Relaxed crystal structures

NaAcSe2 (R-3m), relaxed in r2SCAN+rVV10:
{"group": "R-3m", "cell": {"a": 4.486, "c": 20.651}, "sites": [["Na", "3a", 0, 0, 0], ["Ac", "3b", 0, 0, 0.5], ["Se", "6c", 0, 0, 0.2497]]}

LiAcSe2 (P3m1), relaxed in r2SCAN+rVV10:
{"group": "P3m1", "cell": {"a": 4.483, "c": 7.011}, "sites": [["Ac", "1a", 0, 0, 0], ["Se", "1b", "1/3", "2/3", 0.2242], ["Se", "1c", "2/3", "1/3", 0.736], ["Li", "1b", "1/3", "2/3", 0.5782]]}

NaAcSe2 (P-3m1), relaxed in r2SCAN+rVV10:
{"group": "P-3m1", "cell": {"a": 4.393, "c": 7.414}, "sites": [["Ac", "1a", 0, 0, 0], ["Na", "1b", 0, 0, 0.5], ["Se", "2d", "1/3", "2/3", 0.2433]]}

NaAcSe2 (P63mc), relaxed in r2SCAN+rVV10:
{"group": "P6_3mc", "cell": {"a": 4.438, "c": 14.337}, "sites": [["Se", "2a", 0, 0, 0], ["Ac", "2b", "1/3", "2/3", 0.1226], ["Na", "2b", "1/3", "2/3", 0.3824], ["Se", "2b", "1/3", "2/3", 0.7459]]}
